Relaxed structures: Fm-3m TiN(100) on C2/c MgGeO3(110)

8 cells of TiN(100) on 2 of MgGeO3(110), with [03-1] along [1-10]; the film is strained by −2.6% and −4.8% in the plane and +1.4% along its normal. The learned potential PET-MAD placed the film on the substrate, for up to three pairs of terminations. DFT then relaxed up to 6 Å on each side of the interface, with the rest of the substrate held and the rest of the film rigid, and the same atoms of each slab alone.

The interface (24 Ge, 24 Mg, 48 N, 72 O and 48 Ti atoms), relaxed in r2SCAN+rVV10:
216
Lattice="-0.8669 6.4606 0 -10.2907 0 0 0 0 46.08" pbc="T T F"
O -6.721 6.324 7.062
O -1.575 6.324 7.062
Mg -6.556 1.532 7.721
Mg -1.411 1.532 7.721
O -7.309 3.426 7.693
O -2.164 3.426 7.693
Ge -6.634 4.982 8.085
Ge -1.489 4.982 8.085
O -8.276 1.024 8.422
O -3.131 1.024 8.422
O -10.055 4.701 8.671
O -4.91 4.701 8.671
Mg -8.936 2.863 8.85
Mg -3.791 2.863 8.85
O -5.538 1.97 9.356
O -0.392 1.97 9.356
Ge -9.213 6.108 9.447
Ge -4.068 6.108 9.447
O -7.523 5.46 9.647
O -2.378 5.46 9.647
O -7.995 2.823 10.663
O -2.849 2.823 10.663
Ge -6.302 2.24 10.859
Ge -1.157 2.24 10.859
O -9.927 6.398 10.981
O -4.782 6.398 10.981
O -10.58 3.661 11.538
O -5.435 3.661 11.538
Mg -6.479 5.563 11.604
Mg -1.334 5.563 11.604
O -6.404 0.991 12.057
O -1.259 0.991 12.057
Ge -8.893 3.405 12.109
Ge -3.748 3.405 12.109
O -8.14 4.865 12.52
O -2.995 4.865 12.52
Mg -8.165 0.201 12.816
Mg -3.02 0.201 12.816
O -8.985 2.096 13.243
O -3.839 2.096 13.243
O -10.786 5.879 13.569
O -5.641 5.879 13.569
Mg -5.593 1.313 13.996
Mg -0.447 1.313 13.996
O -6.485 3.11 14.292
O -1.339 3.11 14.292
O -7.346 0.516 14.733
O -2.201 0.516 14.733
Ge -10.88 4.582 14.728
Ge -5.735 4.582 14.728
Mg -8.165 2.398 15.146
Mg -3.02 2.398 15.146
O -9.178 4.308 15.284
O -4.033 4.308 15.284
O -9.846 1.504 15.806
O -4.701 1.504 15.806
Ge -8.307 5.743 15.96
Ge -3.162 5.743 15.96
O -6.605 5.173 16.2
O -1.46 5.173 16.2
O -7.153 2.424 17.061
O -2.007 2.424 17.061
Ge -5.451 1.853 17.301
Ge -0.305 1.853 17.301
O -9.057 6.092 17.455
O -3.912 6.092 17.455
O -9.726 3.288 17.977
O -4.58 3.288 17.977
Mg -10.738 5.199 18.116
Mg -5.593 5.199 18.116
O -5.545 0.62 18.528
O -0.4 0.62 18.528
Ge -8.024 3.015 18.533
Ge -2.878 3.015 18.533
O -7.274 4.487 18.969
O -2.128 4.487 18.969
Mg -8.165 6.283 19.266
Mg -3.02 6.283 19.266
O -8.118 1.718 19.692
O -2.972 1.718 19.692
O -9.919 5.5 20.019
O -4.774 5.5 20.019
Mg -9.871 0.935 20.445
Mg -4.726 0.935 20.445
O -5.629 2.723 20.729
O -0.491 2.718 20.698
Ge -10.03 4.179 21.136
O -6.484 0.14 21.21
O -1.351 0.141 21.221
Ge -4.866 4.186 21.153
Mg -7.293 2.029 21.62
Mg -2.155 2.029 21.615
O -8.341 3.92 21.736
O -3.188 3.929 21.765
O -8.97 1.186 22.271
O -3.849 1.181 22.3
Ge -7.449 5.338 22.395
Ge -2.317 5.363 22.435
O -10.911 4.765 22.595
O -5.757 4.754 22.623
O -1.129 2.123 23.515
O -6.261 2.116 23.657
Ge -9.726 1.479 23.78
Ge -4.562 1.455 23.834
O -8.156 5.597 23.933
O -3.082 5.636 23.954
Mg -9.928 4.798 24.384
Mg -4.812 4.728 24.455
O -8.91 2.905 24.587
O -3.716 2.868 24.638
O -9.792 0.119 24.816
O -4.602 0.118 24.934
Ge -1.945 2.702 25.033
Ge -7.206 2.599 25.153
O -1.246 4.211 25.469
Mg -7.196 5.998 25.615
Mg -2.065 6.041 25.648
O -6.452 4.097 25.681
O -7.268 1.154 26.098
O -1.588 1.437 26.13
N -8.743 5.109 27.999
N -2.413 5.884 27.959
N -5.505 0.243 28.096
Ti -7.509 0.722 28.188
N -9.499 1.085 28.175
Ti -1.2 1.499 28.175
N -3.19 1.887 28.245
N -0.812 3.493 28.222
N -4.769 4.292 28.17
N -7.137 2.705 28.258
Ti -9.134 3.095 28.344
Ti -6.743 4.661 28.297
Ti -10.708 5.505 28.313
Ti -4.41 6.324 28.318
Ti -5.145 2.281 28.354
Ti -2.796 3.886 28.356
N -7.512 0.67 30.293
N -1.183 1.475 30.302
N -5.151 2.28 30.34
N -9.119 3.095 30.33
N -2.795 3.899 30.338
N -6.765 4.702 30.319
N -10.728 5.51 30.307
N -4.409 6.318 30.314
Ti -5.536 0.256 30.353
Ti -9.496 1.068 30.359
Ti -3.161 1.872 30.394
Ti -7.141 2.679 30.389
Ti -0.812 3.475 30.379
Ti -4.781 4.305 30.375
Ti -8.739 5.13 30.354
Ti -2.417 5.932 30.373
Ti -7.511 0.667 32.426
Ti -1.186 1.473 32.438
Ti -5.154 2.279 32.436
Ti -9.12 3.089 32.428
Ti -2.793 3.896 32.432
Ti -6.764 4.709 32.427
Ti -10.73 5.518 32.419
Ti -4.407 6.321 32.425
N -5.525 0.265 32.507
N -9.491 1.073 32.51
N -3.167 1.878 32.525
N -7.137 2.687 32.522
N -0.812 3.496 32.52
N -4.781 4.301 32.516
N -8.748 5.108 32.498
N -2.424 5.917 32.501
Ti -5.524 0.265 34.64
N -7.507 0.668 34.61
Ti -9.492 1.072 34.64
N -1.184 1.475 34.61
Ti -3.168 1.88 34.64
N -5.151 2.283 34.61
Ti -7.136 2.688 34.64
N -9.118 3.091 34.61
Ti -0.813 3.495 34.64
N -2.795 3.898 34.61
Ti -4.78 4.303 34.64
N -6.763 4.706 34.61
Ti -8.747 5.11 34.64
N -10.73 5.513 34.61
Ti -2.424 5.918 34.64
N -4.407 6.321 34.61
Ti -7.511 0.666 36.744
Ti -1.188 1.474 36.744
Ti -5.155 2.281 36.744
Ti -9.123 3.089 36.744
Ti -2.799 3.896 36.744
Ti -6.767 4.704 36.744
Ti -10.734 5.511 36.744
Ti -4.411 6.319 36.744
N -5.526 0.262 36.764
N -9.493 1.07 36.764
N -3.17 1.877 36.764
N -7.137 2.685 36.764
N -0.814 3.493 36.764
N -4.781 4.3 36.764
N -8.749 5.108 36.764
N -2.425 5.915 36.764
Ti -5.525 0.262 38.781
Ti -9.493 1.07 38.781
Ti -3.169 1.877 38.781
Ti -7.137 2.685 38.781
Ti -0.814 3.493 38.781
Ti -4.781 4.3 38.781
Ti -8.748 5.108 38.781
Ti -2.425 5.915 38.781
N -7.508 0.668 39.006
N -1.185 1.476 39.006
N -5.152 2.283 39.006
N -9.12 3.091 39.006
N -2.796 3.898 39.006
N -6.764 4.706 39.006
N -10.731 5.513 39.006
N -4.408 6.321 39.006

The strained slab of Fm-3m TiN(100) alone (48 N and 48 Ti atoms), relaxed in r2SCAN+rVV10:
96
Lattice="-0.8669 6.4606 0 -10.2907 0 0 0 0 24" pbc="T T F"
N -5.524 0.272 6.572
N -9.491 1.079 6.572
N -3.168 1.887 6.572
N -7.135 2.694 6.572
N -0.812 3.502 6.572
N -4.779 4.309 6.572
N -8.746 5.117 6.572
N -2.423 5.925 6.572
Ti -7.507 0.675 6.781
Ti -1.184 1.483 6.781
Ti -5.151 2.29 6.781
Ti -9.119 3.098 6.781
Ti -2.796 3.906 6.781
Ti -6.763 4.713 6.781
Ti -10.73 5.521 6.781
Ti -4.407 6.328 6.781
Ti -5.524 0.272 8.827
N -7.507 0.675 8.771
Ti -9.491 1.079 8.827
N -1.184 1.483 8.771
Ti -3.168 1.887 8.827
N -5.151 2.29 8.771
Ti -7.135 2.694 8.827
N -9.119 3.098 8.771
Ti -0.812 3.502 8.827
N -2.795 3.906 8.771
Ti -4.779 4.309 8.827
N -6.763 4.713 8.771
Ti -8.746 5.117 8.827
N -10.73 5.521 8.771
Ti -2.423 5.924 8.827
N -4.407 6.328 8.771
Ti -7.507 0.675 10.874
Ti -1.184 1.483 10.874
Ti -5.152 2.29 10.874
Ti -9.119 3.098 10.874
Ti -2.796 3.906 10.874
Ti -6.763 4.713 10.874
Ti -10.73 5.521 10.874
Ti -4.407 6.328 10.874
N -5.524 0.272 10.963
N -9.491 1.079 10.963
N -3.168 1.887 10.963
N -7.135 2.694 10.963
N -0.812 3.502 10.963
N -4.779 4.309 10.963
N -8.746 5.117 10.963
N -2.423 5.925 10.963
Ti -5.524 0.272 13.088
N -7.506 0.675 13.059
Ti -9.491 1.079 13.088
N -1.183 1.483 13.059
Ti -3.168 1.887 13.088
N -5.151 2.29 13.059
Ti -7.135 2.695 13.088
N -9.118 3.098 13.059
Ti -0.812 3.502 13.088
N -2.795 3.905 13.059
Ti -4.779 4.31 13.088
N -6.762 4.713 13.059
Ti -8.747 5.117 13.088
N -10.729 5.521 13.059
Ti -2.423 5.925 13.088
N -4.406 6.328 13.059
N -5.525 0.27 15.213
Ti -7.511 0.673 15.193
N -9.493 1.077 15.213
Ti -1.187 1.481 15.193
N -3.169 1.885 15.213
Ti -5.155 2.288 15.193
N -7.137 2.692 15.213
Ti -9.122 3.096 15.193
N -0.813 3.5 15.213
Ti -2.799 3.903 15.193
N -4.781 4.307 15.213
Ti -6.766 4.711 15.193
N -8.748 5.115 15.213
Ti -10.733 5.519 15.193
N -2.425 5.922 15.213
Ti -4.41 6.326 15.193
Ti -5.525 0.27 17.229
Ti -9.492 1.077 17.229
Ti -3.169 1.885 17.229
Ti -7.136 2.692 17.229
Ti -0.813 3.5 17.229
Ti -4.78 4.307 17.229
Ti -8.748 5.115 17.229
Ti -2.424 5.922 17.229
N -7.508 0.675 17.455
N -1.184 1.483 17.455
N -5.152 2.29 17.455
N -9.119 3.098 17.455
N -2.796 3.905 17.455
N -6.763 4.713 17.455
N -10.73 5.521 17.455
N -4.407 6.328 17.455
